Relaxed structures: I4/mcm W5Si3(110) on Fm-3m Ca(111)

4 cells of W5Si3(110) on 10 of Ca(111), with [1-1-3] along [2-31]; the film is strained by +3.7% and −3.6% in the plane and +0.1% along its normal. The learned potential PET-MAD placed the film on the substrate, for up to three pairs of terminations. DFT then relaxed up to 6 Å on each side of the interface, with the rest of the substrate held and the rest of the film rigid, and the same atoms of each slab alone.

The interface (40 Ca, 48 Si and 80 W atoms), relaxed in r2SCAN+rVV10:
168
Lattice="-1.964 10.2052 0 -11.7839 -6.8034 0 0 0 38.4" pbc="T T F"
Ca -9.821 -3.39 6.885
Ca -5.893 -3.39 6.885
Ca -11.785 0.012 6.885
Ca -7.857 0.012 6.885
Ca -3.929 0.012 6.885
Ca -0.001 0.012 6.885
Ca -9.821 3.413 6.885
Ca -5.893 3.413 6.885
Ca -1.965 3.413 6.885
Ca -3.929 6.815 6.885
Ca -9.818 -5.667 10.027
Ca -11.782 -2.265 10.027
Ca -7.854 -2.265 10.027
Ca -3.926 -2.265 10.027
Ca -9.818 1.136 10.027
Ca -5.89 1.136 10.027
Ca -1.962 1.136 10.027
Ca -7.854 4.538 10.027
Ca -3.926 4.538 10.027
Ca -1.962 7.94 10.027
Ca -1.975 -1.089 13.13
Ca -7.832 2.275 13.129
Ca -5.873 5.721 13.124
Ca -11.819 -4.553 13.154
Ca -9.825 -1.173 13.15
Ca -5.831 -1.16 13.316
Ca -11.721 2.248 13.316
Ca -3.911 2.271 13.312
Ca -9.743 5.631 13.293
Ca -1.949 5.694 13.361
Ca -9.908 -3.559 16.23
Ca -7.902 0.055 16.198
Ca -5.96 3.655 16.246
Ca -2.087 10.057 16.343
Ca -4.143 7.096 16.356
Ca -6.174 -3.246 16.932
Ca -4.208 0.287 16.939
Ca -9.757 3.313 16.911
Ca -1.994 3.47 16.856
Ca -11.565 -0.183 16.952
Si -9.03 -1.985 18.864
Si -6.664 2.148 18.887
Si -11.457 -6.206 19.037
W -2.039 -0.916 19.027
W -1.867 7.909 19.029
W -9.14 -4.845 19.065
W -11.377 -3.437 19.059
W -6.689 -0.633 19.062
W -9.009 0.812 19.06
W -4.328 3.624 19.062
W -6.524 5.053 19.06
Si -4.191 6.393 19.062
W -4.249 -2.351 19.809
W -11.436 2.522 19.823
W -1.787 1.838 19.86
W -8.629 3.557 19.923
W -2.101 5.127 19.857
W -7.054 -3.35 19.954
W -11.081 -0.759 19.971
W -4.592 0.94 19.964
W -9.712 -3.069 21.306
Si -12.267 -2.972 21.308
Si -5.883 -1.129 21.321
W -8.425 -1.002 21.313
Si -2.921 -0.407 21.294
Si -12.762 0.58 21.291
W -7.256 1.184 21.319
Si -9.79 1.318 21.323
Si -3.406 3.15 21.301
W -5.963 3.247 21.308
Si -10.313 4.807 21.321
Si -7.335 5.564 21.322
W -3.514 7.503 21.34
W -2.347 9.685 21.329
W -10.868 -5.259 21.364
W -4.815 5.441 21.369
W -7.083 -3.375 22.637
W -4.177 -2.392 22.617
W -11.056 -0.7 22.634
W -4.625 0.879 22.633
W -1.719 1.844 22.62
W -11.505 2.569 22.617
W -8.596 3.554 22.632
W -2.177 5.136 22.618
Si -11.527 -6.307 23.602
Si -9.069 -2.039 23.588
Si -6.611 2.222 23.589
Si -4.154 6.484 23.605
W -9.157 -4.929 23.682
W -11.439 -3.398 23.676
W -2.112 -0.844 23.676
W -6.704 -0.668 23.681
W -8.976 0.849 23.683
W -4.24 3.575 23.672
W -6.524 5.11 23.685
W -1.785 7.827 23.672
Si -5.632 -2.886 24.682
Si -12.506 -1.185 24.682
Si -4.403 -0.761 24.684
Si -11.277 0.94 24.684
Si -3.177 1.366 24.682
Si -10.051 3.067 24.682
Si -1.948 3.491 24.684
Si -8.822 5.192 24.684
W -7.935 -2.809 25.696
W -10.202 -1.264 25.696
W -0.873 1.287 25.696
W -5.48 1.443 25.696
W -7.747 2.988 25.696
W -12.354 3.144 25.696
W -3.025 5.695 25.696
W -5.292 7.24 25.696
Si -10.296 -4.163 25.799
Si -7.841 0.089 25.799
Si -5.386 4.341 25.799
Si -2.931 8.593 25.799
W -12.285 -2.813 26.713
W -5.852 -1.261 26.711
W -2.956 -0.262 26.713
W -12.726 0.44 26.711
W -9.83 1.439 26.713
W -3.397 2.991 26.711
W -10.271 4.692 26.711
W -7.375 5.691 26.713
W -10.917 -5.224 28.04
W -9.676 -3.106 28.04
W -8.462 -0.972 28.04
W -7.221 1.147 28.04
W -6.007 3.28 28.04
W -4.766 5.399 28.04
W -3.552 7.532 28.04
W -2.311 9.651 28.04
Si -7.124 -3.304 28.085
Si -11.016 -0.776 28.082
Si -4.669 0.948 28.085
Si -1.687 1.776 28.082
Si -11.543 2.649 28.085
Si -8.561 3.477 28.082
Si -2.214 5.2 28.085
Si -6.106 7.729 28.082
W -12.25 -2.856 29.47
W -5.888 -1.219 29.475
W -2.921 -0.305 29.47
W -12.762 0.482 29.475
W -9.795 1.396 29.47
W -3.433 3.033 29.475
W -10.307 4.734 29.475
W -7.34 5.648 29.47
Si -10.297 -4.167 30.43
W -7.944 -2.811 30.405
W -10.198 -1.26 30.401
Si -7.843 0.086 30.43
W -0.869 1.291 30.401
W -5.489 1.441 30.405
W -7.743 2.992 30.401
W -12.363 3.142 30.405
Si -5.388 4.338 30.43
W -3.034 5.693 30.405
W -5.288 7.244 30.401
Si -2.933 8.59 30.43
Si -5.635 -2.887 31.515
Si -12.509 -1.187 31.515
Si -4.404 -0.763 31.545
Si -11.278 0.937 31.545
Si -3.18 1.365 31.515
Si -10.054 3.066 31.515
Si -1.949 3.489 31.545
Si -8.823 5.189 31.545

The strained slab of I4/mcm W5Si3(110) alone (48 Si and 80 W atoms), relaxed in r2SCAN+rVV10:
128
Lattice="-1.964 10.2052 0 -11.7839 -6.8034 0 0 0 25.92" pbc="T T F"
Si -11.514 -6.29 6.593
Si -9.059 -2.038 6.593
Si -6.604 2.214 6.593
Si -4.149 6.466 6.593
W -9.199 -4.862 6.864
W -11.373 -3.466 6.864
W -2.045 -0.914 6.864
W -6.744 -0.61 6.864
W -8.919 0.787 6.864
W -4.29 3.643 6.864
W -6.464 5.039 6.864
W -1.835 7.895 6.864
W -7.022 -3.369 7.659
W -4.221 -2.407 7.66
W -11.095 -0.707 7.66
W -4.567 0.883 7.659
W -1.766 1.845 7.66
W -11.441 2.583 7.659
W -8.641 3.546 7.66
W -2.113 5.135 7.66
W -10.866 -5.256 9.059
W -9.706 -3.071 9.06
Si -12.258 -2.949 9.076
Si -5.859 -1.126 9.076
W -8.411 -1.004 9.059
Si -2.929 -0.397 9.076
Si -12.733 0.575 9.076
W -7.252 1.181 9.06
Si -9.803 1.303 9.077
Si -3.405 3.126 9.076
W -5.956 3.249 9.059
Si -10.278 4.827 9.077
W -4.796 5.434 9.06
Si -7.348 5.555 9.077
W -3.501 7.501 9.059
W -2.341 9.686 9.06
W -7.076 -3.374 10.395
W -4.169 -2.402 10.394
W -11.043 -0.701 10.395
W -4.621 0.878 10.395
W -1.714 1.85 10.394
W -11.495 2.579 10.395
W -8.587 3.551 10.395
W -2.166 5.13 10.395
Si -11.514 -6.289 11.343
Si -9.059 -2.037 11.343
Si -6.604 2.215 11.343
Si -4.149 6.467 11.343
W -9.144 -4.923 11.424
W -11.429 -3.404 11.423
W -2.1 -0.852 11.423
W -6.689 -0.671 11.423
W -8.974 0.849 11.424
W -4.234 3.581 11.423
W -6.519 5.101 11.424
W -1.779 7.833 11.423
Si -5.623 -2.887 12.441
Si -12.497 -1.186 12.441
Si -4.394 -0.762 12.443
Si -11.268 0.939 12.443
Si -3.168 1.365 12.441
Si -10.042 3.066 12.441
Si -1.939 3.49 12.443
Si -8.813 5.191 12.443
W -7.926 -2.81 13.455
W -10.193 -1.265 13.455
W -0.864 1.286 13.455
W -5.471 1.442 13.455
W -7.738 2.987 13.455
W -12.345 3.143 13.455
W -3.016 5.694 13.455
W -5.283 7.239 13.455
Si -10.287 -4.164 13.558
Si -7.832 0.088 13.558
Si -5.377 4.34 13.558
Si -2.922 8.592 13.558
W -12.276 -2.814 14.472
W -5.843 -1.262 14.47
W -2.947 -0.263 14.472
W -12.716 0.439 14.47
W -9.821 1.438 14.472
W -3.388 2.99 14.47
W -10.262 4.691 14.47
W -7.366 5.691 14.472
W -10.908 -5.225 15.799
Si -7.115 -3.305 15.844
W -9.667 -3.106 15.799
W -8.453 -0.973 15.799
Si -11.007 -0.776 15.841
Si -4.66 0.947 15.844
W -7.212 1.146 15.799
Si -1.678 1.775 15.841
Si -11.534 2.648 15.844
W -5.998 3.279 15.799
Si -8.551 3.476 15.841
Si -2.205 5.199 15.844
W -4.757 5.398 15.799
W -3.543 7.531 15.799
Si -6.096 7.728 15.841
W -2.302 9.65 15.799
W -12.24 -2.857 17.229
W -5.879 -1.22 17.234
W -2.912 -0.306 17.229
W -12.752 0.481 17.234
W -9.785 1.395 17.229
W -3.424 3.033 17.234
W -10.297 4.733 17.234
W -7.331 5.647 17.229
Si -10.288 -4.167 18.189
W -7.935 -2.812 18.164
W -10.188 -1.261 18.16
Si -7.833 0.085 18.189
W -0.86 1.291 18.16
W -5.48 1.44 18.164
W -7.734 2.991 18.16
W -12.354 3.141 18.164
Si -5.378 4.337 18.189
W -3.025 5.692 18.164
W -5.279 7.244 18.16
Si -2.924 8.589 18.189
Si -5.626 -2.888 19.274
Si -12.5 -1.187 19.274
Si -4.395 -0.764 19.304
Si -11.269 0.937 19.304
Si -3.171 1.364 19.274
Si -10.045 3.065 19.274
Si -1.94 3.488 19.304
Si -8.814 5.189 19.304

The interface (40 Ca, 48 Si and 80 W atoms), relaxed in r2SCAN+rVV10:
168
Lattice="-1.964 10.2052 0 -11.7839 -6.8034 0 0 0 38.4" pbc="T T F"
Ca -9.821 -3.39 6.82
Ca -5.893 -3.39 6.82
Ca -11.785 0.012 6.82
Ca -7.857 0.012 6.82
Ca -3.929 0.012 6.82
Ca -0.001 0.012 6.82
Ca -9.821 3.413 6.82
Ca -5.893 3.413 6.82
Ca -1.965 3.413 6.82
Ca -3.929 6.815 6.82
Ca -9.818 -5.667 9.962
Ca -11.782 -2.265 9.962
Ca -7.854 -2.265 9.962
Ca -3.926 -2.265 9.962
Ca -9.818 1.136 9.962
Ca -5.89 1.136 9.962
Ca -1.962 1.136 9.962
Ca -7.854 4.538 9.962
Ca -3.926 4.538 9.962
Ca -1.962 7.94 9.962
Ca -9.865 -1.191 13.042
Ca -7.85 2.35 13.001
Ca -7.746 -4.466 13.108
Ca -5.968 -1.017 13.135
Ca -1.979 5.617 13.148
Ca -5.864 5.702 13.061
Ca -11.737 2.185 13.162
Ca -11.675 -4.6 13.261
Ca -3.958 2.325 13.334
Ca -2.054 -1.134 13.621
Ca -8.369 0.387 16.041
Ca -9.802 3.658 16.21
Ca -7.219 7.168 16.212
Ca -11.791 -0.341 16.4
Ca -6.509 3.625 16.382
Ca -1.765 2.921 16.563
Ca -8.848 -3.041 16.699
Ca -4.875 0.446 16.729
Ca -13.328 3.126 16.712
Ca -3.789 5.815 16.713
Si -6.942 -1.228 18.037
Si -4.379 3.084 18.069
Si -9.537 -5.419 18.151
Si -2.054 7.43 18.151
Si -10.408 -0.357 19.104
Si -8.006 3.89 19.098
Si -5.541 8.106 19.082
W -8.06 1.033 19.163
Si -1.088 2.154 19.227
W -10.328 2.495 19.182
W -1.029 5.095 19.185
W -5.677 5.275 19.202
W -7.904 6.767 19.21
W -10.626 -3.229 19.262
W -1.276 -0.688 19.277
W -3.404 0.877 19.286
W -5.989 2.538 20.032
W -10.939 -5.989 20.132
W -8.46 -1.721 20.058
W -5.508 -0.686 20.07
W -12.369 1.027 20.108
W -3.045 3.614 20.091
W -9.958 5.266 20.08
W -3.563 6.794 20.091
Si -9.678 -3.699 21.504
W -12.227 -3.562 21.529
Si -6.741 -2.932 21.492
W -11.066 -1.371 21.488
W -2.9 -1.024 21.497
Si -7.233 0.544 21.468
W -9.766 0.682 21.484
W -1.774 1.192 21.546
Si -4.316 1.305 21.519
W -8.608 2.87 21.479
Si -11.136 3.023 21.494
Si -4.792 4.8 21.492
W -7.323 4.934 21.487
Si -1.811 5.584 21.495
W -6.171 7.133 21.494
Si -2.321 9.044 21.522
W -8.441 -1.688 22.826
W -5.541 -0.7 22.833
W -12.396 0.994 22.844
W -5.996 2.572 22.821
W -3.082 3.564 22.843
W -9.945 5.244 22.835
W -3.534 6.811 22.837
W -10.899 -5.949 22.85
Si -3.555 -2.046 23.773
Si -10.417 -0.342 23.77
Si -1.095 2.218 23.793
Si -7.971 3.903 23.771
W -5.911 -3.399 23.869
W -10.521 -3.24 23.866
W -1.192 -0.689 23.866
W -3.456 0.853 23.869
W -8.066 1.012 23.866
W -10.33 2.554 23.869
W -1.001 5.106 23.869
W -5.611 5.264 23.866
Si -9.446 -5.446 24.876
Si -8.217 -3.321 24.877
Si -6.991 -1.194 24.876
Si -5.762 0.931 24.877
Si -12.636 2.632 24.877
Si -4.536 3.058 24.876
Si -3.307 5.183 24.877
Si -2.081 7.31 24.876
W -11.749 -5.369 25.89
W -4.687 -1.273 25.89
W -9.294 -1.117 25.89
W -11.561 0.428 25.89
W -2.232 2.979 25.89
W -6.839 3.135 25.89
W -9.106 4.68 25.89
W -4.384 7.388 25.89
Si -11.655 -2.471 25.993
Si -2.326 0.08 25.993
Si -9.2 1.781 25.993
Si -6.745 6.033 25.993
W -9.665 -3.818 26.903
W -6.771 -2.825 26.903
W -7.21 0.434 26.903
W -4.316 1.427 26.903
W -11.19 3.128 26.903
W -4.755 4.686 26.903
W -1.861 5.679 26.903
W -2.299 8.939 26.903
W -12.283 -3.523 28.247
W -2.954 -0.972 28.247
W -9.828 0.729 28.247
W -7.373 4.981 28.247
Si -10.937 -5.868 28.262
Si -8.482 -1.616 28.262
W -11.028 -1.421 28.253
Si -5.501 -0.783 28.261
Si -12.375 0.918 28.261
W -1.699 1.13 28.253
Si -6.027 2.637 28.262
W -8.573 2.831 28.253
Si -3.046 3.47 28.261
Si -9.92 5.17 28.261
Si -3.572 6.889 28.262
W -6.118 7.083 28.253
W -9.725 -3.84 29.644
W -6.71 -2.804 29.644
W -7.27 0.412 29.644
W -4.255 1.448 29.644
W -11.129 3.149 29.644
W -4.815 4.664 29.644
W -1.8 5.7 29.644
W -2.36 8.916 29.644
W -11.743 -5.39 30.555
W -4.702 -1.239 30.558
W -9.288 -1.138 30.555
W -11.576 0.462 30.558
W -2.247 3.013 30.558
W -6.833 3.114 30.555
W -9.121 4.714 30.558
W -4.378 7.366 30.555
Si -11.658 -2.481 30.672
Si -2.329 0.071 30.672
Si -9.203 1.771 30.672
Si -6.748 6.024 30.672
Si -8.225 -3.317 31.622
Si -5.77 0.935 31.622
Si -12.644 2.636 31.622
Si -3.315 5.187 31.622

The strained slab of I4/mcm W5Si3(110) alone (48 Si and 80 W atoms), relaxed in r2SCAN+rVV10:
128
Lattice="-1.964 10.2052 0 -11.7839 -6.8034 0 0 0 26.88" pbc="T T F"
Si -9.438 -5.446 6.733
Si -6.983 -1.194 6.733
Si -4.528 3.059 6.733
Si -2.073 7.311 6.733
Si -3.547 -2.043 7.607
Si -10.421 -0.342 7.607
Si -1.092 2.209 7.607
Si -7.966 3.91 7.608
W -5.903 -3.358 7.81
W -10.522 -3.282 7.81
W -3.448 0.894 7.81
W -8.067 0.971 7.81
W -10.322 2.595 7.81
W -0.993 5.146 7.81
W -5.612 5.223 7.81
W -3.157 9.475 7.81
W -10.929 -6.027 8.671
W -8.474 -1.775 8.671
W -5.494 -0.611 8.671
W -12.368 1.089 8.671
W -6.019 2.477 8.671
W -3.039 3.641 8.671
W -9.913 5.342 8.671
W -3.564 6.73 8.671
W -12.229 -3.567 10.041
W -11.066 -1.369 10.039
W -2.901 -1.016 10.041
W -9.775 0.685 10.041
W -1.737 1.182 10.039
W -8.611 2.883 10.039
W -7.319 4.937 10.041
W -6.156 7.135 10.039
Si -9.706 -3.714 10.079
Si -6.716 -2.925 10.08
Si -7.252 0.538 10.079
Si -4.261 1.327 10.08
Si -11.135 3.028 10.08
Si -4.797 4.79 10.079
Si -1.806 5.579 10.08
Si -2.342 9.042 10.079
W -10.896 -5.939 11.396
W -8.441 -1.687 11.396
W -5.527 -0.7 11.396
W -12.401 1.001 11.396
W -5.986 2.565 11.396
W -3.072 3.552 11.396
W -9.946 5.253 11.396
W -3.531 6.818 11.396
Si -3.547 -2.043 12.331
Si -10.421 -0.342 12.331
Si -1.092 2.209 12.331
Si -7.966 3.91 12.331
W -5.906 -3.398 12.43
W -10.516 -3.239 12.428
W -3.451 0.854 12.43
W -8.061 1.013 12.428
W -10.325 2.555 12.43
W -0.996 5.106 12.43
W -5.606 5.265 12.428
W -3.151 9.517 12.428
Si -9.44 -5.446 13.437
Si -8.211 -3.321 13.439
Si -6.985 -1.193 13.437
Si -5.756 0.932 13.439
Si -12.63 2.633 13.439
Si -4.53 3.059 13.437
Si -3.301 5.184 13.439
Si -2.075 7.311 13.437
W -11.743 -5.368 14.451
W -4.681 -1.272 14.451
W -9.289 -1.116 14.451
W -11.555 0.429 14.451
W -2.227 2.98 14.451
W -6.833 3.136 14.451
W -9.1 4.681 14.451
W -4.379 7.388 14.451
Si -11.65 -2.471 14.555
Si -2.321 0.081 14.555
Si -9.195 1.782 14.555
Si -6.74 6.034 14.555
W -9.659 -3.817 15.464
W -6.765 -2.824 15.464
W -7.204 0.435 15.464
W -4.31 1.428 15.464
W -11.184 3.129 15.464
W -4.749 4.687 15.464
W -1.855 5.68 15.464
W -2.294 8.939 15.464
Si -10.931 -5.867 16.824
W -12.277 -3.523 16.808
Si -8.476 -1.615 16.824
W -11.022 -1.421 16.815
W -2.948 -0.971 16.808
Si -5.495 -0.782 16.823
W -9.822 0.73 16.808
Si -12.369 0.919 16.823
W -1.694 1.131 16.815
Si -6.021 2.637 16.824
W -8.567 2.832 16.815
Si -3.04 3.47 16.823
W -7.367 4.982 16.808
Si -9.914 5.171 16.823
Si -3.566 6.889 16.824
W -6.112 7.084 16.815
W -9.719 -3.84 18.205
W -6.705 -2.803 18.205
W -7.264 0.413 18.205
W -4.25 1.449 18.205
W -11.124 3.15 18.205
W -4.809 4.665 18.205
W -1.795 5.701 18.205
W -2.354 8.917 18.205
W -11.738 -5.39 19.116
W -4.697 -1.239 19.119
W -9.283 -1.137 19.116
W -11.57 0.462 19.119
W -2.241 3.013 19.119
W -6.828 3.115 19.116
W -9.116 4.714 19.119
W -4.373 7.367 19.116
Si -11.652 -2.48 19.234
Si -2.323 0.071 19.234
Si -9.197 1.772 19.234
Si -6.742 6.024 19.234
Si -8.22 -3.316 20.184
Si -5.765 0.936 20.184
Si -12.639 2.637 20.184
Si -3.31 5.188 20.184

The interface (40 Ca, 48 Si and 80 W atoms), relaxed in r2SCAN+rVV10:
168
Lattice="-1.964 10.2052 0 -11.7839 -6.8034 0 0 0 38.4" pbc="T T F"
Ca -9.821 -3.39 7.098
Ca -5.893 -3.39 7.098
Ca -11.785 0.012 7.098
Ca -7.857 0.012 7.098
Ca -3.929 0.012 7.098
Ca -0.001 0.012 7.098
Ca -9.821 3.413 7.098
Ca -5.893 3.413 7.098
Ca -1.965 3.413 7.098
Ca -3.929 6.815 7.098
Ca -9.818 -5.667 10.24
Ca -11.782 -2.265 10.24
Ca -7.854 -2.265 10.24
Ca -3.926 -2.265 10.24
Ca -9.818 1.136 10.24
Ca -5.89 1.136 10.24
Ca -1.962 1.136 10.24
Ca -7.854 4.538 10.24
Ca -3.926 4.538 10.24
Ca -1.962 7.94 10.24
Ca -1.964 5.687 13.33
Ca -11.79 -4.484 13.437
Ca -9.842 -1.121 13.427
Ca -1.968 -1.07 13.433
Ca -11.816 2.333 13.414
Ca -7.942 2.253 13.403
Ca -3.962 2.251 13.357
Ca -5.908 5.673 13.432
Ca -5.878 -1.129 13.53
Ca -7.853 -4.497 13.602
Ca -11.778 0.166 16.509
Ca -6.004 3.264 16.493
Ca -2.143 3.417 16.497
Ca -3.839 6.87 16.497
Ca -8.002 0.074 16.729
Ca -3.849 -0.032 16.817
Ca -0.091 0.149 16.753
Ca -9.741 3.309 16.796
Ca -10.194 -3.267 16.958
Ca -7.548 6.74 16.978
Si -12.127 2.434 18.648
Si -4.183 2.944 18.641
Si -7.904 -3.373 18.661
Si -6.572 -1.269 18.694
Si -5.664 1.026 18.65
Si -11.205 4.735 18.693
Si -3 5.134 18.657
Si -1.813 7.314 18.654
Si -2.016 0.029 19.708
Si -8.89 1.728 19.713
W -11.524 -5.355 19.803
Si -11.364 -2.495 19.755
W -4.294 -1.389 19.815
W -9.008 -1.159 19.772
W -11.193 0.301 19.805
W -1.89 2.922 19.801
W -6.591 3.163 19.798
W -8.775 4.622 19.785
Si -6.419 5.955 19.761
W -4.111 7.343 19.798
W -9.386 -3.844 20.735
W -6.434 -2.897 20.74
W -4.006 1.331 20.709
W -4.472 4.636 20.742
W -1.528 5.627 20.741
W -1.994 8.934 20.712
W -6.948 0.396 20.753
W -10.835 3.066 20.752
Si -10.634 -5.887 22.113
W -11.989 -3.56 22.129
Si -8.189 -1.647 22.113
W -10.711 -1.482 22.138
W -2.649 -1.007 22.123
Si -5.188 -0.853 22.118
W -9.534 0.693 22.115
Si -12.067 0.858 22.114
W -1.389 1.069 22.122
Si -5.721 2.603 22.11
W -8.253 2.77 22.115
Si -2.744 3.38 22.118
W -7.076 4.945 22.14
Si -9.6 5.113 22.118
Si -3.257 6.886 22.116
W -5.795 7.022 22.132
W -9.357 -3.88 23.468
W -6.466 -2.86 23.468
W -6.903 0.369 23.476
W -4.009 1.382 23.468
W -10.883 3.094 23.474
W -4.45 4.623 23.472
W -1.552 5.643 23.474
W -1.994 8.887 23.468
Si -11.349 -2.522 24.396
Si -2.02 0.03 24.396
Si -8.894 1.731 24.396
Si -6.439 5.983 24.396
W -11.442 -5.418 24.496
W -4.377 -1.325 24.499
W -8.987 -1.166 24.496
W -11.251 0.376 24.499
W -1.922 2.927 24.499
W -6.532 3.086 24.496
W -8.796 4.628 24.499
W -4.077 7.338 24.496
Si -7.911 -3.372 25.506
Si -6.682 -1.247 25.507
Si -5.456 0.88 25.506
Si -12.33 2.581 25.506
Si -4.227 3.005 25.507
Si -11.101 4.706 25.507
Si -3.001 5.132 25.506
Si -1.772 7.257 25.507
W -10.214 -3.291 26.521
W -12.48 -1.752 26.519
W -3.151 0.799 26.519
W -7.759 0.961 26.521
W -10.025 2.5 26.519
W -5.304 5.213 26.521
W -7.57 6.752 26.519
W -2.849 9.465 26.521
Si -10.119 -0.399 26.602
Si -0.79 2.152 26.602
Si -7.664 3.853 26.602
Si -5.209 8.105 26.602
W -10.588 -5.969 27.543
W -8.133 -1.717 27.543
W -5.23 -0.779 27.539
W -12.104 0.922 27.539
W -5.678 2.535 27.543
W -2.775 3.473 27.539
W -9.649 5.174 27.539
W -3.223 6.787 27.543
Si -9.335 -3.733 28.881
W -11.94 -3.609 28.882
Si -6.487 -3.026 28.879
W -10.753 -1.438 28.881
W -2.611 -1.057 28.882
Si -6.88 0.519 28.881
W -9.485 0.643 28.882
W -1.424 1.113 28.881
Si -4.032 1.226 28.879
W -8.298 2.814 28.881
Si -10.906 2.927 28.879
Si -4.425 4.771 28.881
W -7.03 4.896 28.882
Si -1.577 5.478 28.879
W -5.843 7.066 28.881
Si -1.969 9.023 28.881
W -10.615 -5.857 30.24
W -8.16 -1.605 30.24
W -5.202 -0.889 30.241
W -12.076 0.812 30.241
W -5.705 2.647 30.24
W -2.747 3.363 30.241
W -9.621 5.064 30.241
W -3.25 6.899 30.24
W -10.274 -3.168 31.089
W -12.434 -1.867 31.091
W -3.105 0.685 31.091
W -7.819 1.084 31.089
W -9.979 2.385 31.091
W -5.364 5.336 31.089
W -7.524 6.638 31.091
W -2.909 9.588 31.089
Si -10.12 -0.4 31.337
Si -0.791 2.151 31.337
Si -7.665 3.852 31.337
Si -5.21 8.104 31.337

The strained slab of I4/mcm W5Si3(110) alone (48 Si and 80 W atoms), relaxed in r2SCAN+rVV10:
128
Lattice="-1.964 10.2052 0 -11.7839 -6.8034 0 0 0 25.92" pbc="T T F"
Si -7.919 -3.364 6.69
Si -6.691 -1.238 6.681
Si -5.463 0.888 6.69
Si -12.338 2.589 6.69
Si -4.236 3.014 6.68
Si -11.11 4.715 6.68
Si -3.008 5.14 6.69
Si -1.781 7.266 6.68
Si -11.356 -2.514 7.655
Si -2.027 0.038 7.655
Si -8.901 1.738 7.656
Si -6.446 5.99 7.656
W -11.468 -5.421 7.787
W -4.369 -1.308 7.787
W -9.014 -1.169 7.787
W -11.243 0.393 7.787
W -1.914 2.945 7.787
W -6.559 3.083 7.787
W -8.788 4.646 7.787
W -4.104 7.335 7.787
W -9.403 -3.841 8.73
W -6.435 -2.887 8.73
W -6.948 0.411 8.73
W -3.98 1.365 8.73
W -10.854 3.066 8.73
W -4.493 4.663 8.73
W -1.525 5.617 8.73
W -2.038 8.915 8.73
Si -10.646 -5.886 10.093
W -11.992 -3.55 10.088
Si -8.191 -1.634 10.093
W -10.719 -1.477 10.089
W -2.664 -0.999 10.088
Si -5.192 -0.843 10.094
W -9.537 0.702 10.088
Si -12.066 0.858 10.094
W -1.39 1.074 10.089
Si -5.736 2.618 10.093
W -8.264 2.775 10.089
Si -2.737 3.41 10.094
W -7.082 4.954 10.088
Si -9.611 5.11 10.094
Si -3.281 6.87 10.093
W -5.809 7.027 10.089
W -9.367 -3.87 11.443
W -6.471 -2.858 11.443
W -6.912 0.382 11.443
W -4.016 1.394 11.443
W -10.89 3.095 11.443
W -4.457 4.634 11.443
W -1.561 5.646 11.443
W -2.002 8.886 11.443
Si -11.357 -2.514 12.365
Si -2.028 0.037 12.365
Si -8.902 1.738 12.365
Si -6.447 5.99 12.365
W -11.45 -5.411 12.465
W -4.385 -1.317 12.468
W -8.995 -1.159 12.465
W -11.259 0.383 12.468
W -1.93 2.935 12.468
W -6.54 3.094 12.465
W -8.804 4.636 12.468
W -4.085 7.346 12.465
Si -7.92 -3.365 13.475
Si -6.691 -1.24 13.477
Si -5.465 0.887 13.475
Si -12.339 2.588 13.475
Si -4.236 3.013 13.477
Si -11.11 4.713 13.477
Si -3.01 5.139 13.475
Si -1.781 7.265 13.477
W -10.223 -3.284 14.49
W -12.488 -1.745 14.488
W -3.16 0.807 14.488
W -7.768 0.969 14.49
W -10.034 2.508 14.488
W -5.313 5.221 14.49
W -7.578 6.76 14.488
W -2.858 9.473 14.49
Si -10.128 -0.392 14.572
Si -0.799 2.159 14.572
Si -7.673 3.86 14.572
Si -5.218 8.113 14.572
W -10.596 -5.962 15.512
W -8.141 -1.71 15.512
W -5.239 -0.771 15.508
W -12.112 0.93 15.508
W -5.686 2.542 15.512
W -2.783 3.481 15.508
W -9.657 5.182 15.508
W -3.231 6.794 15.512
Si -6.495 -3.019 16.848
W -10.762 -1.431 16.85
W -1.433 1.12 16.85
Si -4.04 1.233 16.848
W -8.307 2.821 16.85
Si -10.914 2.934 16.848
Si -1.585 5.486 16.848
W -5.852 7.073 16.85
Si -9.343 -3.726 16.851
W -11.949 -3.601 16.851
W -2.62 -1.05 16.851
Si -6.888 0.526 16.851
W -9.494 0.651 16.851
Si -4.433 4.779 16.851
W -7.039 4.903 16.851
Si -1.978 9.031 16.851
W -10.623 -5.849 18.209
W -8.168 -1.597 18.209
W -5.211 -0.881 18.21
W -12.085 0.82 18.21
W -5.713 2.655 18.209
W -2.756 3.371 18.21
W -9.63 5.072 18.21
W -3.258 6.907 18.209
W -10.283 -3.161 19.058
W -12.443 -1.859 19.06
W -3.114 0.692 19.06
W -7.828 1.091 19.058
W -9.988 2.393 19.06
W -5.373 5.344 19.058
W -7.533 6.645 19.06
W -2.918 9.596 19.058
Si -10.128 -0.393 19.307
Si -0.799 2.159 19.307
Si -7.673 3.86 19.307
Si -5.218 8.112 19.307
